Relaxed structures: amorphous Hf55Al45 oxynitride with 34% N

A learned potential made each cell by melting and quenching, and DFT then relaxed it at 0 K.

A cell of the glass, with its volume free (Al18Hf21N20O39), relaxed in r2SCAN+rVV10:
98
Lattice="10.5233 0 0 0 10.5233 0 0 0 10.5233" pbc="T T T"
O 6.331 0.266 0.022
Hf 10.241 7.491 0.093
O 3.468 10.307 0.372
N 4.199 2.365 0.495
O 6.858 3.297 0.533
Hf 8.267 10.503 0.484
Hf 10.321 2.328 0.637
O 9.341 4.184 0.621
Al 1.719 9.674 0.795
Al 2.509 6.828 0.881
Hf 2.97 3.808 1.122
O 0.976 5.907 1.276
O 8.887 6.665 1.394
Al 7.116 6.615 1.513
Al 10.055 5.129 1.945
O 0.442 8.592 1.942
N 9.896 0.796 2.016
Hf 3.975 0.965 2.077
Al 6.559 3.561 2.255
O 8.106 9.426 2.262
O 6.266 5.286 2.364
O 6.087 7.737 2.447
O 3.117 7.506 2.476
O 2.136 10.263 2.53
O 10.519 3.32 2.576
N 2.589 2.353 2.664
O 3.748 4.85 2.708
Al 9.797 9.649 2.785
O 5.409 2.448 3.068
Hf 0.842 1.473 3.404
O 7.82 3.194 3.436
Hf 4.814 6.408 3.432
Al 1.92 8.52 3.391
O 4.911 10.366 3.485
O 9.457 5.584 3.558
Hf 6.697 9.298 3.731
Hf 3.138 3.553 4.285
N 10.181 9.535 4.547
Hf 9.616 3.785 4.643
Hf 6.591 2.29 4.816
N 1.255 3.965 4.779
N 1.111 7.352 4.772
Hf 9.573 7.046 4.902
O 7.748 7.999 4.852
O 2.572 9.496 4.921
N 7.386 0.412 4.951
O 6.043 5.939 4.998
O 3.538 5.586 5.115
O 5.191 8.521 5.111
Al 4.211 10.035 5.147
N 10.363 1.776 5.159
O 2.726 1.875 5.445
Al 9.211 0.319 5.455
O 4.945 3.432 5.714
Al 1.052 9.028 5.738
O 8.072 3.148 5.907
Hf 1.606 5.662 5.959
O 5.073 0.759 6.123
Al 4.952 5.163 6.156
N 9.954 5.456 6.163
Al 1.117 2.508 6.485
Hf 6.398 7.56 6.492
Al 6.864 0.25 6.898
Hf 3.872 2.273 7.142
N 8.772 10.466 7.215
N 2.257 3.881 7.345
O 8.346 7.292 7.382
N 5.234 6.28 7.507
N 0.74 9.179 7.499
Al 8.425 2.788 7.634
O 10.182 2.36 7.703
O 1.954 1.305 7.801
Al 9.113 5.709 7.8
O 2.049 6.571 7.763
N 6.458 9.202 7.838
O 6.897 1.786 7.853
Al 8.33 8.927 8.135
O 3.532 9.048 8.063
Hf 10.504 0.347 8.38
N 8.089 4.357 8.432
Al 2.033 8.241 8.408
O 4.879 3.626 8.572
O 4.425 1.015 8.699
Hf 1.66 4.919 9.008
O 10.308 6.06 9.141
Hf 4.932 9.42 9.317
Hf 5.108 5.812 9.41
Hf 5.858 2.201 9.642
Hf 2.598 1.435 9.74
N 9.072 9.06 9.83
O 8.874 1.572 9.954
Al 7.943 4.481 10.177
O 4.961 7.664 10.182
N 0.912 0.482 10.3
N 1.52 3.198 10.287
N 3.241 5.465 10.321
N 1.732 8.095 10.277
O 6.912 5.919 10.411

A cell of the glass, with its volume free (Al18Hf21N20O39), relaxed in r2SCAN+rVV10:
98
Lattice="10.4265 0 0 0 10.4265 0 0 0 10.4265" pbc="T T T"
O 5.361 7.717 0.108
O 5.925 0.196 0.204
O 8.867 0.561 0.331
Hf 8.042 4.146 0.275
Al 3.919 6.784 0.51
Hf 3.08 3.57 0.581
O 9.903 3.502 0.722
O 10.306 6.973 0.678
O 7.773 7.772 0.689
Hf 1.993 0.534 0.888
Al 1.169 8.161 1.186
Hf 0.521 5.213 1.547
O 6.792 5.375 1.51
Al 6.301 7.145 1.645
Al 5.302 0.629 1.798
O 3.795 1.569 1.771
O 2.601 9.217 1.85
N 7.477 2.738 1.856
Al 9.075 7.539 1.871
Hf 9.27 1.675 1.96
O 0.891 1.376 2.286
N 2.063 4.02 2.332
N 4.478 6.784 2.272
O 1.761 6.715 2.36
O 5.363 9.378 2.446
O 10.125 8.801 2.536
Al 6.465 4.061 2.638
Al 3.882 8.459 2.743
O 9.279 5.985 2.825
O 4.692 3.93 2.853
O 7.33 7.733 3.115
Hf 3.149 5.561 3.329
O 5.666 1.191 3.491
Al 4.25 2.33 3.536
Al 1.248 2.815 3.501
O 9.875 3.029 3.474
N 8.525 0.521 3.579
Hf 6.889 9.647 3.898
Al 9.834 9.535 4.172
O 2.696 2.091 4.346
N 7.185 4.339 4.314
O 3.316 8.372 4.381
Hf 8.093 6.209 4.497
Hf 8.25 2.447 4.596
O 1.347 4.217 4.843
O 0.775 0.144 4.894
O 0.567 8.098 5.015
Al 1.915 9.169 5.11
N 3.81 5.728 5.239
O 4.776 2.736 5.435
N 8.454 8.853 5.448
N 5.597 9.49 5.506
O 6.312 6.644 5.664
Hf 5.658 4.658 5.775
Hf 4.524 7.648 6.011
Hf 4.371 0.746 6.142
O 7.328 1.427 6.147
N 9.697 2.663 6.11
Al 0.101 4.367 6.123
N 9.326 5.784 6.112
Hf 2.847 3.669 6.18
O 2.891 9.596 6.518
Hf 0.702 1.157 6.719
Hf 9.96 7.807 6.733
Hf 7.212 9.837 6.878
N 2.7 1.719 7.117
N 7.021 4.182 7.221
N 1.347 4.236 7.538
N 4.149 4.634 7.518
N 0.189 9.762 7.643
Hf 8.26 2.507 7.734
O 1.3 7.179 7.693
O 5.291 0.46 7.817
Al 8.368 5.434 7.793
O 3.925 7.81 8.004
N 6.689 8.515 8.267
O 8.912 7.076 8.361
O 8.088 0.478 8.482
Hf 2.482 5.698 8.536
O 10.221 1.823 8.583
Hf 1.928 8.906 8.596
O 9.295 4.219 8.761
Al 3.245 1.62 8.869
Hf 5.582 4.195 8.872
Hf 5.084 9.191 9.203
Al 9.892 0.119 9.284
Al 0.566 3.454 9.275
O 7.117 5.637 9.365
Al 7.531 7.397 9.418
O 3.295 10.324 9.447
N 7.125 2.782 9.538
O 4.453 2.664 9.606
Al 7.315 1.059 10.043
N 1.91 2.181 10.04
N 1.589 4.839 10.186
O 4.186 5.231 10.158
O 2.5 7.512 10.179
N 0.794 9.621 10.288

A cell of the glass, with its volume free (Al18Hf21N20O39), relaxed in r2SCAN+rVV10:
98
Lattice="10.5615 0 0 0 10.5615 0 0 0 10.5615" pbc="T T T"
Al 0.75 5.757 0.087
O 4.494 9.088 0.057
Al 8.059 1.125 0.282
O 2.968 3.503 0.286
Hf 4.965 4.317 0.371
Hf 7.873 5.931 0.409
Hf 5.148 0.666 0.505
Hf 9.536 8.814 0.454
O 1.759 6.87 0.958
O 0.53 4.332 1.164
Hf 5.768 8.158 1.152
O 5.727 6.122 1.326
O 7.83 7.859 1.323
O 6.921 1.938 1.426
N 8.897 10.544 1.492
Al 1.787 3.127 1.551
N 1.394 1.259 1.744
O 6.085 10.008 1.886
O 4.089 1.263 2.151
N 8.4 5.189 2.26
Al 1.449 7.88 2.316
O 10.269 8.097 2.294
N 5.397 4.005 2.513
Al 10.103 4.528 2.648
O 2.741 9.134 2.57
Al 2.702 0.315 2.842
Hf 10.141 1.014 2.791
O 9.586 2.868 2.811
Al 7.473 10.426 2.83
O 2.448 3.663 3.045
Hf 7.347 3.263 3.066
Al 5.318 5.881 3.122
O 5.128 7.834 3.108
Hf 8.649 7.169 3.227
Hf 4.134 2.695 3.641
O 3.665 6.016 3.842
O 7.83 1.291 3.854
O 0.526 5.259 3.905
Al 3.474 7.85 3.924
N 7.905 8.985 3.886
O 1.683 7.592 4.07
O 6.74 6.36 4.283
Al 2.271 4.974 4.442
N 10.533 0.26 4.627
N 2.946 0.916 4.595
O 5.853 2.83 4.809
O 8.299 4.01 4.823
O 5.716 10.437 4.809
N 9.334 7.118 5.126
O 3.335 3.73 5.25
Hf 6.298 8.432 5.167
Al 0.608 6.936 5.325
O 4.119 8.5 5.439
Hf 9.339 9.318 5.47
Hf 7.004 1.232 5.844
Hf 1.268 1.202 5.96
Hf 7.866 5.779 5.998
Hf 4.136 10.444 6.035
Al 9.256 3.344 6.142
N 1.695 5.786 6.263
O 0.456 8.442 6.451
N 7.626 9.844 6.469
Hf 4.818 3.668 6.554
N 0.432 2.929 6.711
O 9.412 4.957 7.042
O 4.362 5.71 7.023
N 6.825 7.328 6.967
N 8.375 2.088 7.069
N 5.353 1.637 7.156
N 6.64 4.438 7.213
Al 0.583 4.713 7.248
O 2.705 0.573 7.309
O 0.018 0.363 7.511
O 4.946 9.465 7.892
Hf 2.762 6.319 8.023
O 3.36 3.225 8.081
Al 9.95 1.901 8.296
Hf 7.131 9.075 8.342
Hf 0.419 9.182 8.306
Hf 5.907 6.021 8.373
Al 3.998 1.602 8.455
O 2.405 8.264 8.551
Hf 7.074 2.859 8.686
N 1.303 5.095 8.962
N 9.116 8.854 8.996
Al 3.666 9.416 9.116
Al 2.095 3.465 9.288
O 0.987 2.076 9.44
O 4.177 5.726 9.57
N 8.767 2.257 9.666
O 6.609 7.476 9.737
N 3.355 0.566 9.844
O 5.281 2.415 9.841
O 6.845 0.1 9.862
N 6.752 4.63 9.867
O 0.738 9.762 10.328
Al 1.623 0.748 10.493
O 9.725 6.551 10.487

A cell of the glass, with its volume free (Al18Hf21N20O39), relaxed in r2SCAN+rVV10:
98
Lattice="10.6377 0 0 0 10.6377 0 0 0 10.6377" pbc="T T T"
O 6.625 10.221 0.111
O 1.358 7.755 0.18
Al 2.037 1.47 0.359
Al 5.124 0.658 0.594
Hf 1.156 4.227 0.602
Hf 2.744 9.291 0.74
N 9.008 0.303 0.876
O 3.697 1.868 0.866
Hf 4.804 3.805 0.915
O 9.804 3.461 0.977
O 8.402 5.482 1.079
O 3.004 4.479 1.37
O 9.723 7.995 1.496
Al 5.487 7.224 1.61
O 1.271 2.308 1.753
Al 0.668 7.196 1.776
Al 8.36 6.995 2.028
O 3.965 8.034 1.964
O 7.002 8.08 2.026
O 5.418 5.537 2.057
Hf 9.8 1.687 2.214
N 0.61 5.434 2.282
Hf 7.425 10.308 2.313
O 2.577 10.581 2.336
N 5.497 0.318 2.435
Al 9.507 4.729 2.419
N 4.947 3.026 2.821
O 1.508 8.298 2.843
N 7.878 1.695 2.963
Hf 3.089 1.964 3.004
O 10.429 0.197 3.375
Al 6.092 1.866 3.53
O 8.902 6.154 3.51
O 9.644 3.437 3.626
Al 3.231 7.773 3.599
Al 1.394 9.989 3.669
Hf 4.44 4.772 3.766
Al 1.506 4.95 3.858
N 2.665 3.553 4.313
N 2.899 6.155 4.253
Hf 4.89 10.007 4.273
O 7.098 9.951 4.303
O 5.044 7.947 4.369
O 1.713 1.093 4.528
O 2.891 9.221 4.642
O 4.15 1.239 4.659
Al 8.364 2.627 4.658
O 6.689 2.056 5.219
Al 0.131 0.755 5.343
O 5.48 4.521 5.316
O 0.608 5.292 5.369
Hf 9.369 5.909 5.543
O 0.506 9.651 5.463
N 9.121 1.404 5.819
O 7.382 6.569 5.779
O 8.4 4.138 5.914
Hf 2.769 2.187 6.047
Hf 7.332 0.267 6.224
Al 1.96 9.019 6.197
N 5.411 10.018 6.246
Al 6.799 4.976 6.302
Hf 2.696 5.841 6.314
Hf 6.014 8.005 6.261
O 4.492 6.693 6.778
O 1.619 7.408 6.78
O 7.949 9.04 6.813
N 0.918 1.745 6.987
O 2.562 4.022 7.154
O 9.677 6.746 7.358
N 2.671 10.111 7.423
Hf 9.689 2.369 7.561
N 4.157 2.013 7.817
Al 9.076 8.328 7.939
N 6.363 5.007 8.022
Hf 4.486 10.577 8.076
O 6.703 0.967 8.151
O 5.686 8.36 8.321
Hf 0.978 0.087 8.433
Hf 5.977 3.092 8.617
N 0.076 8.856 8.634
N 9.562 0.711 8.69
Al 3.113 3.309 8.679
O 2.802 6.244 8.735
Hf 4.885 6.195 8.793
Hf 0.913 6.892 8.828
N 8.278 3.166 9.181
N 4.452 4.224 9.56
O 8.292 8.481 9.578
O 1.819 2.752 9.772
N 0.052 5.288 9.802
Hf 7.981 1.179 9.862
Al 6.535 8.654 9.855
N 4.081 10.148 10.174
Al 9.053 4.479 10.264
O 5.683 7.195 10.498
N 1.193 10.567 10.525
O 6.062 2.187 10.601
Hf 10.022 9.385 10.597
